Relaxed structures from a DFT study of the hcp Ti(0001) / C54 TiSi2(001) junction

They can include metastable forms and reference structures, such as a clean host or a free molecule. Learned potentials proposed many of the starting structures, and made any amorphous part.

The stack (Si70Ti130), relaxed in r2SCAN under constraints:
200
Lattice="12.716 0 0 -6.3781 10.9868 0 0 0 34" pbc="T T F"
Ti 11.045 0.193 6.5
Ti 6.024 0.772 6.5
Ti 1.004 1.35 6.5
Ti 8.699 1.928 6.5
Ti 3.679 2.506 6.5
Ti -1.342 3.085 6.5
Ti 6.354 3.663 6.5
Ti 1.333 4.241 6.5
Ti 9.029 4.819 6.5
Ti 4.008 5.398 6.5
Ti -1.013 5.976 6.5
Ti 6.683 6.554 6.5
Ti 1.662 7.132 6.5
Ti -3.358 7.711 6.5
Ti 4.337 8.289 6.5
Ti -0.683 8.867 6.5
Ti 7.012 9.445 6.5
Ti 1.992 10.024 6.5
Ti -3.029 10.602 6.5
Ti 12.714 -0.001 8.833
Ti 7.693 0.578 8.833
Ti 2.673 1.156 8.833
Ti 10.368 1.734 8.833
Ti 5.348 2.312 8.833
Ti 0.327 2.891 8.833
Ti 8.023 3.469 8.833
Ti 3.002 4.047 8.833
Ti -2.019 4.625 8.833
Ti 5.677 5.204 8.833
Ti 0.656 5.782 8.833
Ti 8.352 6.36 8.833
Ti 3.331 6.938 8.833
Ti -1.689 7.517 8.833
Ti 6.006 8.095 8.833
Ti 0.986 8.673 8.833
Ti -4.035 9.251 8.833
Ti 3.661 9.83 8.833
Ti -1.36 10.408 8.833
Ti 6.043 0.745 11.196
Ti 0.995 1.325 11.218
Ti 8.737 1.895 11.232
Ti 3.66 2.512 11.178
Ti -1.368 3.043 11.221
Ti 6.351 3.641 11.173
Ti 1.305 4.246 11.201
Ti 9.019 4.836 11.177
Ti 4.02 5.42 11.179
Ti -0.987 5.958 11.19
Ti 6.722 6.553 11.182
Ti 1.648 7.103 11.197
Ti -3.358 7.684 11.174
Ti 4.327 8.301 11.202
Ti -0.672 8.892 11.199
Ti 6.991 9.494 11.203
Ti 2.027 10.004 11.218
Ti -2.989 10.616 11.169
Ti 11.057 0.205 11.282
Ti -1.636 7.523 13.449
Ti -4.018 9.256 13.394
Ti 2.585 1.123 13.523
Ti 5.326 2.245 13.484
Ti 8.03 3.43 13.491
Ti 2.984 4.139 13.489
Ti -2.052 4.622 13.477
Ti 5.683 5.175 13.495
Ti 3.35 6.976 13.54
Ti 6.076 8.042 13.469
Ti 1.04 8.662 13.519
Ti 7.616 0.487 13.55
Ti 0.346 2.937 13.582
Ti 0.629 5.809 13.604
Ti 8.42 6.339 13.561
Ti 3.748 9.852 13.63
Ti -1.418 10.377 13.57
Ti 12.67 0.028 13.731
Ti 10.381 1.637 13.766
Ti 3.508 2.621 15.666
Ti 6.222 3.542 15.722
Ti -3.158 7.895 15.728
Ti 8.412 1.728 15.791
Ti 8.87 4.581 15.845
Ti 4.086 5.481 15.843
Ti 6.756 6.406 15.78
Ti 4.667 8.245 15.802
Ti 7.254 9.325 15.811
Ti -3.18 10.703 15.839
Ti 5.689 0.834 15.922
Ti -1.437 3.277 15.864
Ti 1.388 4.362 15.905
Ti -1.277 5.984 15.86
Ti 1.787 7.122 15.882
Ti -0.515 8.799 15.882
Ti 0.844 1.592 15.971
Ti 2.332 9.853 15.973
Ti 11.26 0.026 16.603
Si 0.914 10.927 17.683
Si 3.677 1.217 17.91
Si 7.258 4.472 17.921
Si -3.795 9.258 17.904
Si 6.583 2.144 18.036
Si 1.882 3.034 18.028
Si -2.533 4.836 17.992
Si 2.656 5.645 17.994
Si 5.377 6.373 17.989
Si -1.793 7.386 17.985
Si 0.821 8.212 18.025
Si 6.118 8.937 18.023
Si -0.774 2.196 18.104
Ti 4.602 3.77 18.113
Ti 8.183 6.827 18.104
Ti 1.126 0.392 18.236
Ti 9.251 2.322 18.177
Ti 0.053 5.258 18.165
Ti 3.514 8.293 18.174
Ti -1.289 9.954 18.222
Si 3.144 10.768 18.495
Ti 7.319 0.639 20.2
Ti 2.777 2.106 20.243
Si 5.455 2.612 20.223
Si 8.194 3.311 20.249
Ti -1.746 3.694 20.178
Si 0.964 4.154 20.23
Si 3.64 4.801 20.222
Ti 6.38 5.316 20.213
Si 9.133 5.769 20.193
Si -0.902 6.389 20.207
Ti 1.798 6.87 20.161
Si 4.555 7.298 20.23
Si 7.232 7.963 20.175
Ti -2.741 8.437 20.2
Si -0.035 8.954 20.25
Ti 5.4 10.017 20.214
Si 4.594 0.157 20.321
Si 0.093 1.604 20.271
Si 9.985 1.246 20.363
Si 2.729 9.35 20.355
Si -4.558 10.419 20.354
Si -0.407 4.03 22.35
Si 0.454 6.533 22.344
Si -4.112 8.107 22.349
Si 5.939 0.275 22.37
Si 8.655 0.851 22.375
Ti 11.397 1.353 22.391
Si 1.391 1.845 22.39
Si 4.136 2.464 22.378
Ti 6.841 2.939 22.371
Si 9.555 3.424 22.353
Ti 2.294 4.487 22.376
Si 5.002 4.976 22.358
Si 7.767 5.6 22.354
Ti -2.25 6.076 22.362
Si 3.193 7.141 22.356
Ti 5.905 7.629 22.364
Si -1.357 8.726 22.373
Ti 1.343 9.205 22.393
Si 4.082 9.702 22.369
Si -5.915 10.275 22.377
Ti -3.168 10.782 22.414
Si 12.277 0.279 24.513
Si 2.308 0.867 24.513
Ti 5.02 1.358 24.513
Si 7.733 1.849 24.513
Si 10.479 2.437 24.513
Ti 0.476 2.927 24.513
Si 3.189 3.418 24.513
Si 5.935 4.006 24.513
Ti 8.648 4.497 24.513
Si -1.355 4.988 24.513
Si 1.391 5.576 24.513
Ti 4.103 6.067 24.513
Si 6.816 6.557 24.513
Si -3.154 7.145 24.513
Ti -0.441 7.636 24.513
Si 2.272 8.127 24.513
Si 5.018 8.715 24.513
Ti -4.985 9.206 24.513
Si -2.272 9.696 24.513
Si 0.474 10.284 24.513
Ti 3.187 10.775 24.513
Si 10.938 0.082 26.64
Ti 0.935 0.573 26.64
Si 3.647 1.064 26.64
Si 6.393 1.652 26.64
Ti 9.106 2.143 26.64
Si -0.897 2.634 26.64
Si 1.849 3.221 26.64
Ti 4.562 3.712 26.64
Si 7.275 4.203 26.64
Si -2.695 4.791 26.64
Ti 0.018 5.282 26.64
Si 2.73 5.773 26.64
Si 5.477 6.36 26.64
Ti 8.189 6.851 26.64
Si -1.814 7.342 26.64
Si 0.932 7.93 26.64
Ti 3.645 8.421 26.64
Si 6.358 8.912 26.64
Si -3.612 9.5 26.64
Ti -0.899 9.99 26.64
Si 1.813 10.481 26.64

The stack (Si70Ti130), relaxed in r2SCAN under constraints:
200
Lattice="12.716 0 0 -6.3781 10.9868 0 0 0 34" pbc="T T F"
Ti 11.045 0.193 6.5
Ti 6.024 0.772 6.5
Ti 1.004 1.35 6.5
Ti 8.699 1.928 6.5
Ti 3.679 2.506 6.5
Ti -1.342 3.085 6.5
Ti 6.354 3.663 6.5
Ti 1.333 4.241 6.5
Ti 9.029 4.819 6.5
Ti 4.008 5.398 6.5
Ti -1.013 5.976 6.5
Ti 6.683 6.554 6.5
Ti 1.662 7.132 6.5
Ti -3.358 7.711 6.5
Ti 4.337 8.289 6.5
Ti -0.683 8.867 6.5
Ti 7.012 9.445 6.5
Ti 1.992 10.024 6.5
Ti -3.029 10.602 6.5
Ti 12.714 -0.001 8.833
Ti 7.693 0.578 8.833
Ti 2.673 1.156 8.833
Ti 10.368 1.734 8.833
Ti 5.348 2.312 8.833
Ti 0.327 2.891 8.833
Ti 8.023 3.469 8.833
Ti 3.002 4.047 8.833
Ti -2.019 4.625 8.833
Ti 5.677 5.204 8.833
Ti 0.656 5.782 8.833
Ti 8.352 6.36 8.833
Ti 3.331 6.938 8.833
Ti -1.689 7.517 8.833
Ti 6.006 8.095 8.833
Ti 0.986 8.673 8.833
Ti -4.035 9.251 8.833
Ti 3.661 9.83 8.833
Ti -1.36 10.408 8.833
Ti 11.036 0.206 11.217
Ti 6.008 0.798 11.193
Ti 0.992 1.378 11.167
Ti 8.737 1.916 11.175
Ti 3.725 2.532 11.181
Ti -1.357 3.084 11.211
Ti 6.351 3.64 11.187
Ti 1.302 4.256 11.185
Ti 9.065 4.846 11.213
Ti 3.999 5.454 11.189
Ti 6.72 6.539 11.2
Ti 1.662 7.125 11.213
Ti -3.361 7.716 11.222
Ti 4.327 8.273 11.223
Ti -0.686 8.836 11.216
Ti 7.01 9.449 11.213
Ti 1.981 10.009 11.183
Ti -3.06 10.575 11.155
Ti -1.015 5.973 11.25
Ti 7.692 0.603 13.45
Ti 2.7 1.184 13.363
Ti 8.093 3.462 13.432
Ti 2.961 4.124 13.418
Ti -1.39 10.416 13.424
Ti 0.023 0.039 13.546
Ti 0.399 2.911 13.519
Ti 5.648 5.163 13.46
Ti 0.921 8.753 13.531
Ti 10.383 1.745 13.619
Ti 5.388 2.311 13.611
Ti 0.582 5.875 13.598
Ti 8.339 6.278 13.579
Ti 3.233 6.948 13.621
Ti -1.74 7.455 13.641
Ti 5.975 8.033 13.561
Ti -4.027 9.233 13.578
Ti 3.677 9.828 13.561
Ti -1.906 4.614 13.659
Ti 3.562 2.718 15.708
Ti 6.655 3.703 15.735
Ti -3.034 10.934 15.705
Ti 6.007 0.556 15.834
Ti 1.175 1.373 15.791
Ti 1.474 4.63 15.789
Ti 6.878 9.364 15.791
Ti 1.972 10.091 15.811
Ti 11.136 0.105 15.868
Ti 8.518 1.762 15.858
Ti -1.047 2.926 15.887
Ti 9.325 4.427 15.922
Ti 4.34 5.277 15.887
Ti 6.702 6.456 15.876
Ti 1.328 7.401 15.891
Ti -3.598 7.597 15.899
Ti 4.273 8.278 15.914
Ti -1.183 8.961 15.88
Ti -1.238 6.106 16.485
Si 2.773 6.295 17.602
Si 2.761 1.659 17.902
Si 7.454 7.828 17.94
Si 7.422 0.459 17.98
Si -0.122 1.222 17.959
Ti 5.423 2.34 18.007
Si 8.152 3.083 18.005
Si 3.445 4.043 18.019
Si 6.291 4.947 17.981
Si 2.882 9.001 17.995
Si 5.476 9.749 18.004
Si -1.707 10.698 17.964
Ti 10.004 0.946 18.147
Ti 0.826 3.714 18.135
Si -1.857 3.941 18.081
Si -2.458 8.102 18.068
Ti 0.161 8.796 18.131
Ti -4.441 10.231 18.093
Ti 8.888 5.666 18.163
Ti 4.936 7.192 18.256
Si 0.542 6.288 18.382
Ti -0.902 2.419 20.148
Ti 2.733 5.492 20.148
Ti 1.88 10.239 20.137
Si 0.94 0.323 20.162
Ti 3.687 0.787 20.169
Si 6.408 1.32 20.163
Si 9.083 1.97 20.21
Si 1.87 2.795 20.224
Si 4.597 3.485 20.166
Ti 7.283 4.008 20.221
Si 9.96 4.506 20.235
Ti -1.71 7.057 20.21
Si 3.694 8.17 20.237
Ti 6.416 8.674 20.199
Si -3.538 9.112 20.169
Si -0.864 9.789 20.2
Si 4.569 10.739 20.188
Si 0.069 4.875 20.3
Si 5.466 5.951 20.298
Si 8.226 6.666 20.295
Si 0.944 7.716 20.302
Ti 12.312 0.034 22.328
Si 2.303 0.513 22.32
Si 5.058 1.132 22.318
Ti 7.759 1.618 22.338
Si 10.471 2.081 22.317
Si 0.509 2.688 22.32
Ti 3.221 3.167 22.332
Si 5.919 3.638 22.339
Si 1.404 5.249 22.329
Si 4.113 5.828 22.333
Si -3.128 6.813 22.342
Si -0.391 7.397 22.34
Si 5.031 8.367 22.348
Si -4.919 8.99 22.326
Ti -2.218 9.461 22.335
Si 0.491 9.947 22.319
Si 3.226 10.558 22.318
Si 8.671 4.262 22.359
Ti -1.334 4.756 22.351
Ti 6.852 6.31 22.378
Ti 2.33 7.885 22.358
Ti 5.957 0.037 24.476
Si 8.67 0.528 24.476
Si 11.416 1.116 24.476
Ti 1.413 1.607 24.476
Si 4.125 2.098 24.476
Si 6.872 2.686 24.476
Ti 9.584 3.176 24.476
Si -0.419 3.667 24.476
Si 2.327 4.255 24.476
Ti 5.04 4.746 24.476
Si 7.753 5.237 24.476
Si -2.217 5.825 24.476
Ti 0.496 6.315 24.476
Si 3.209 6.806 24.476
Si 5.955 7.394 24.476
Ti -4.048 7.885 24.476
Si -1.336 8.376 24.476
Si 1.411 8.964 24.476
Ti 4.123 9.455 24.476
Si 6.836 9.945 24.476
Si -3.134 10.533 24.476
Si 7.33 0.331 26.603
Ti 10.043 0.822 26.603
Si 0.04 1.313 26.603
Si 2.786 1.901 26.603
Ti 5.499 2.392 26.603
Si 8.211 2.882 26.603
Si -1.758 3.47 26.603
Ti 0.954 3.961 26.603
Si 3.667 4.452 26.603
Si 6.413 5.04 26.603
Ti 9.126 5.531 26.603
Si -0.877 6.021 26.603
Si 1.869 6.609 26.603
Ti 4.582 7.1 26.603
Si 7.294 7.591 26.603
Si -2.675 8.179 26.603
Ti 0.037 8.67 26.603
Si 2.75 9.161 26.603
Si 5.496 9.748 26.603
Ti -4.507 10.239 26.603
Si -1.794 10.73 26.603

The stack (Si70Ti130), relaxed in r2SCAN under constraints:
200
Lattice="12.716 0 0 -6.3781 10.9868 0 0 0 34" pbc="T T F"
Ti 11.045 0.193 6.5
Ti 6.024 0.772 6.5
Ti 1.004 1.35 6.5
Ti 8.699 1.928 6.5
Ti 3.679 2.506 6.5
Ti -1.342 3.085 6.5
Ti 6.354 3.663 6.5
Ti 1.333 4.241 6.5
Ti 9.029 4.819 6.5
Ti 4.008 5.398 6.5
Ti -1.013 5.976 6.5
Ti 6.683 6.554 6.5
Ti 1.662 7.132 6.5
Ti -3.358 7.711 6.5
Ti 4.337 8.289 6.5
Ti -0.683 8.867 6.5
Ti 7.012 9.445 6.5
Ti 1.992 10.024 6.5
Ti -3.029 10.602 6.5
Ti 12.714 -0.001 8.833
Ti 7.693 0.578 8.833
Ti 2.673 1.156 8.833
Ti 10.368 1.734 8.833
Ti 5.348 2.312 8.833
Ti 0.327 2.891 8.833
Ti 8.023 3.469 8.833
Ti 3.002 4.047 8.833
Ti -2.019 4.625 8.833
Ti 5.677 5.204 8.833
Ti 0.656 5.782 8.833
Ti 8.352 6.36 8.833
Ti 3.331 6.938 8.833
Ti -1.689 7.517 8.833
Ti 6.006 8.095 8.833
Ti 0.986 8.673 8.833
Ti -4.035 9.251 8.833
Ti 3.661 9.83 8.833
Ti -1.36 10.408 8.833
Ti 11.073 0.192 11.179
Ti 6.035 0.781 11.193
Ti 1.012 1.324 11.176
Ti 8.691 1.909 11.173
Ti 3.681 2.517 11.21
Ti -1.344 3.115 11.184
Ti 6.359 3.704 11.226
Ti 1.395 4.247 11.233
Ti 9.073 4.824 11.162
Ti 4.027 5.341 11.238
Ti -1.027 5.956 11.187
Ti 6.646 6.529 11.228
Ti 1.646 7.127 11.163
Ti -3.37 7.745 11.186
Ti 4.337 8.272 11.218
Ti -0.661 8.857 11.204
Ti 7.003 9.442 11.192
Ti 1.998 10.023 11.19
Ti -3.022 10.618 11.179
Ti 10.405 1.733 13.442
Ti 0.333 2.873 13.444
Ti 8.083 3.511 13.439
Ti 7.719 0.505 13.534
Ti 2.745 1.238 13.537
Ti 0.565 5.776 13.512
Ti 8.284 6.363 13.463
Ti 3.229 6.744 13.454
Ti -1.702 7.502 13.541
Ti -4.073 9.397 13.517
Ti 3.662 9.875 13.499
Ti -1.345 10.371 13.522
Ti 0.005 0.063 13.552
Ti 5.459 2.275 13.584
Ti -2.008 4.629 13.582
Ti 6.09 8.159 13.568
Ti 1.082 8.632 13.562
Ti 3.1 4.018 13.729
Ti 5.625 5.292 13.769
Ti 4.124 7.962 15.533
Ti 8.777 1.957 15.692
Ti 8.976 5.126 15.743
Ti -3.479 7.926 15.668
Ti 10.92 0.192 15.839
Ti 6.137 0.559 15.849
Ti 1.156 1.427 15.824
Ti -1.296 2.936 15.845
Ti 1.583 6.888 15.803
Ti -2.904 10.692 15.826
Ti 4.038 2.454 15.926
Ti 6.661 3.661 15.855
Ti 1.21 4.116 15.852
Ti -1.166 6.09 15.943
Ti -0.563 8.747 15.856
Ti 6.562 6.869 16.002
Ti 6.982 9.689 15.962
Ti 2.02 9.903 15.962
Ti 3.99 5.193 16.446
Si 4.825 9.153 17.521
Si 8.713 3.716 17.737
Si -3.142 6.604 17.934
Si 2.172 0.15 17.997
Si 4.73 0.911 18.027
Si 10.351 1.99 18.002
Si 0.293 2.784 17.964
Si 7.761 8.385 17.99
Si 0.352 9.892 18.012
Si 5.416 3.458 18.061
Si 1.348 5.329 18.062
Si -0.34 7.287 18.064
Ti -2.28 9.262 18.128
Ti 12.297 0.2 18.237
Ti 7.484 1.503 18.162
Ti 2.85 2.916 18.198
Ti -1.456 4.627 18.196
Si 4.681 6.887 18.213
Ti 2.328 7.969 18.167
Si 3.061 10.632 18.167
Ti 6.974 5.722 18.264
Ti 1.273 1.481 20.18
Si 3.985 1.954 20.247
Si 6.649 2.611 20.239
Ti 9.402 3.104 20.216
Si 2.195 4.221 20.24
Ti 4.854 4.674 20.221
Ti -4.132 7.687 20.244
Si -1.436 8.206 20.249
Ti 4.08 9.304 20.164
Si 6.751 9.732 20.214
Si -3.268 10.361 20.235
Ti -0.567 10.911 20.232
Si 8.522 0.459 20.272
Si 11.239 1.09 20.289
Si -0.528 3.59 20.262
Si -2.326 5.714 20.277
Ti 0.41 6.244 20.287
Si 3.073 6.7 20.277
Si 5.953 7.247 20.272
Si 1.281 8.899 20.26
Si 7.598 5.071 20.477
Si 5.396 9.665 22.35
Si 7.189 0.223 22.387
Ti 9.911 0.733 22.395
Si -0.081 1.178 22.378
Si 2.64 1.801 22.364
Ti 5.345 2.267 22.389
Si 8.053 2.771 22.377
Si -1.887 3.372 22.374
Ti 0.83 3.867 22.392
Si 3.521 4.309 22.372
Si 6.219 4.913 22.426
Ti 9.026 5.425 22.439
Si -0.989 5.912 22.395
Si 1.773 6.527 22.404
Ti 4.477 6.995 22.395
Si 7.194 7.471 22.403
Si -2.784 8.092 22.383
Ti -0.074 8.566 22.389
Si 2.658 9.055 22.354
Ti -4.635 10.109 22.383
Si -1.937 10.601 22.376
Si 0.847 0.222 24.529
Ti 3.56 0.713 24.529
Si 6.273 1.203 24.529
Si 9.019 1.791 24.529
Ti -0.984 2.282 24.529
Si 1.728 2.773 24.529
Si 4.475 3.361 24.529
Ti 7.187 3.852 24.529
Si 9.9 4.343 24.529
Si -0.07 4.93 24.529
Ti 2.643 5.421 24.529
Si 5.356 5.912 24.529
Si 8.102 6.5 24.529
Ti -1.901 6.991 24.529
Si 0.811 7.482 24.529
Si 3.558 8.069 24.529
Ti 6.27 8.56 24.529
Si -3.733 9.051 24.529
Si -0.987 9.639 24.529
Ti 1.726 10.13 24.529
Si 4.439 10.621 24.529
Si 2.187 0.419 26.655
Si 4.933 1.007 26.655
Ti 7.646 1.497 26.655
Si 10.358 1.988 26.655
Si 0.389 2.576 26.655
Ti 3.101 3.067 26.655
Si 5.814 3.558 26.655
Si 8.56 4.146 26.655
Ti -1.443 4.636 26.655
Si 1.27 5.127 26.655
Si 4.016 5.715 26.655
Ti 6.729 6.206 26.655
Si -3.274 6.697 26.655
Si -0.528 7.285 26.655
Ti 2.185 7.776 26.655
Si 4.897 8.266 26.655
Si -5.072 8.854 26.655
Ti -2.36 9.345 26.655
Si 0.353 9.836 26.655
Si 3.099 10.424 26.655
Ti 5.812 10.915 26.655

The stack (Si70Ti130), relaxed in r2SCAN under constraints:
200
Lattice="12.716 0 0 -6.3781 10.9868 0 0 0 34" pbc="T T F"
Ti 11.045 0.193 6.5
Ti 6.024 0.772 6.5
Ti 1.004 1.35 6.5
Ti 8.699 1.928 6.5
Ti 3.679 2.506 6.5
Ti -1.342 3.085 6.5
Ti 6.354 3.663 6.5
Ti 1.333 4.241 6.5
Ti 9.029 4.819 6.5
Ti 4.008 5.398 6.5
Ti -1.013 5.976 6.5
Ti 6.683 6.554 6.5
Ti 1.662 7.132 6.5
Ti -3.358 7.711 6.5
Ti 4.337 8.289 6.5
Ti -0.683 8.867 6.5
Ti 7.012 9.445 6.5
Ti 1.992 10.024 6.5
Ti -3.029 10.602 6.5
Ti 12.714 -0.001 8.833
Ti 7.693 0.578 8.833
Ti 2.673 1.156 8.833
Ti 10.368 1.734 8.833
Ti 5.348 2.312 8.833
Ti 0.327 2.891 8.833
Ti 8.023 3.469 8.833
Ti 3.002 4.047 8.833
Ti -2.019 4.625 8.833
Ti 5.677 5.204 8.833
Ti 0.656 5.782 8.833
Ti 8.352 6.36 8.833
Ti 3.331 6.938 8.833
Ti -1.689 7.517 8.833
Ti 6.006 8.095 8.833
Ti 0.986 8.673 8.833
Ti -4.035 9.251 8.833
Ti 3.661 9.83 8.833
Ti -1.36 10.408 8.833
Ti 11.062 0.191 11.221
Ti 6.024 0.802 11.176
Ti 1.006 1.361 11.214
Ti 8.713 1.924 11.204
Ti 3.697 2.483 11.224
Ti -1.359 3.078 11.215
Ti 6.36 3.656 11.19
Ti 1.324 4.232 11.194
Ti 9.042 4.847 11.228
Ti 4.003 5.407 11.192
Ti -0.99 5.953 11.182
Ti 6.695 6.564 11.203
Ti 1.705 7.122 11.168
Ti -3.384 7.687 11.175
Ti 4.312 8.288 11.221
Ti -0.689 8.864 11.181
Ti 7.006 9.461 11.204
Ti 2.007 10.069 11.17
Ti -3.067 10.593 11.182
Ti 1.1 8.687 13.412
Ti -1.427 10.513 13.44
Ti 7.582 0.617 13.523
Ti 8.065 3.477 13.512
Ti 3.005 4.034 13.498
Ti 5.675 5.199 13.452
Ti 0.715 5.865 13.49
Ti -1.766 7.406 13.452
Ti 5.976 8.121 13.526
Ti -4.023 9.123 13.527
Ti 2.648 1.105 13.605
Ti 10.333 1.716 13.601
Ti 5.357 2.369 13.58
Ti 0.337 2.892 13.569
Ti -1.96 4.638 13.609
Ti 8.299 6.305 13.615
Ti 3.395 6.913 13.594
Ti 3.62 9.853 13.604
Ti -6.353 10.974 13.6
Ti -0.685 8.86 15.385
Ti 6.448 3.81 15.809
Ti 1.45 4.408 15.8
Ti 1.741 7.469 15.806
Ti -3.138 10.297 15.819
Ti 1.795 10.261 15.809
Ti 11.116 0.187 15.918
Ti 5.645 0.68 15.898
Ti 0.943 1.39 15.934
Ti 8.45 1.928 15.908
Ti 3.531 2.489 15.875
Ti -1.309 3.008 15.871
Ti 9.185 4.698 15.945
Ti 4.118 5.254 15.883
Ti -0.66 6.018 15.889
Ti 6.522 6.558 15.87
Ti -3.126 7.433 15.875
Ti 4.34 8.443 15.914
Ti 7.114 9.248 15.885
Si 4.053 0.161 18.05
Si 6.89 0.473 18.032
Si -0.64 1.466 18.025
Si 2.902 4.539 18.036
Si 5.712 5.24 18.003
Si 1.016 6.533 18.02
Si -3.338 8.748 18.042
Ti -0.648 8.847 18.021
Si 2.044 8.985 18.023
Si 2.193 2.067 18.083
Ti 4.955 2.632 18.137
Si 7.669 3.162 18.05
Si 10.159 3.646 18.091
Si -1.802 6.245 18.066
Si 6.431 7.865 18.062
Si 4.888 9.846 18.092
Ti 9.485 0.98 18.202
Ti 0.158 4.05 18.168
Ti 8.29 5.806 18.178
Ti 3.791 7.069 18.164
Ti -5.153 10.58 18.201
Si 5.782 1.461 20.234
Ti 11.154 2.577 20.22
Si 1.186 3.043 20.23
Si 3.912 3.65 20.22
Ti 6.64 4.154 20.212
Si -0.701 5.253 20.233
Ti 2.049 5.667 20.241
Ti -2.507 7.348 20.215
Si 0.237 7.736 20.169
Si 3.001 8.316 20.228
Si -4.303 9.378 20.246
Si -1.532 9.963 20.176
Ti 1.205 10.366 20.2
Si 0.262 0.533 20.286
Ti 3.036 1.024 20.276
Si 8.446 2.069 20.253
Si 9.328 4.683 20.256
Si 4.808 6.176 20.265
Si 7.509 6.873 20.27
Ti 5.704 8.858 20.297
Si 3.891 10.843 20.28
Si -1.082 7.592 22.343
Si -0.207 10.112 22.344
Ti 11.626 0.204 22.395
Si 1.63 0.712 22.38
Si 4.418 1.319 22.368
Ti 7.099 1.794 22.388
Si 9.79 2.263 22.368
Si -0.18 2.872 22.367
Ti 2.543 3.355 22.367
Si 5.26 3.845 22.361
Si 7.998 4.453 22.37
Ti -2.02 4.926 22.385
Si 0.672 5.398 22.36
Si 3.444 6.005 22.367
Ti 6.161 6.508 22.389
Si -3.836 6.976 22.368
Ti 1.606 8.052 22.359
Si 4.313 8.536 22.391
Si 7.096 9.159 22.394
Ti -2.903 9.651 22.361
Si 2.53 10.729 22.367
Ti 5.27 0.218 24.513
Si 7.982 0.709 24.513
Si 10.729 1.297 24.513
Ti 0.725 1.788 24.513
Si 3.438 2.278 24.513
Si 6.184 2.866 24.513
Ti 8.897 3.357 24.513
Si -1.106 3.848 24.513
Si 1.64 4.436 24.513
Ti 4.353 4.927 24.513
Si 7.065 5.417 24.513
Si -2.904 6.005 24.513
Ti -0.192 6.496 24.513
Si 2.521 6.987 24.513
Si 5.267 7.575 24.513
Ti 7.98 8.066 24.513
Si -2.023 8.556 24.513
Si 0.723 9.144 24.513
Ti 3.436 9.635 24.513
Si 6.149 10.126 24.513
Si -3.821 10.714 24.513
Si 6.643 0.512 26.639
Ti 9.355 1.003 26.639
Si -0.648 1.494 26.639
Si 2.098 2.081 26.639
Ti 4.811 2.572 26.639
Si 7.524 3.063 26.639
Si 10.27 3.651 26.639
Ti 0.267 4.142 26.639
Si 2.98 4.633 26.639
Si 5.726 5.221 26.639
Ti 8.439 5.711 26.639
Si -1.565 6.202 26.639
Si 1.182 6.79 26.639
Ti 3.894 7.281 26.639
Si 6.607 7.772 26.639
Si -3.363 8.36 26.639
Ti -0.65 8.85 26.639
Si 2.063 9.341 26.639
Si 4.809 9.929 26.639
Ti -5.194 10.42 26.639
Si -2.482 10.911 26.639
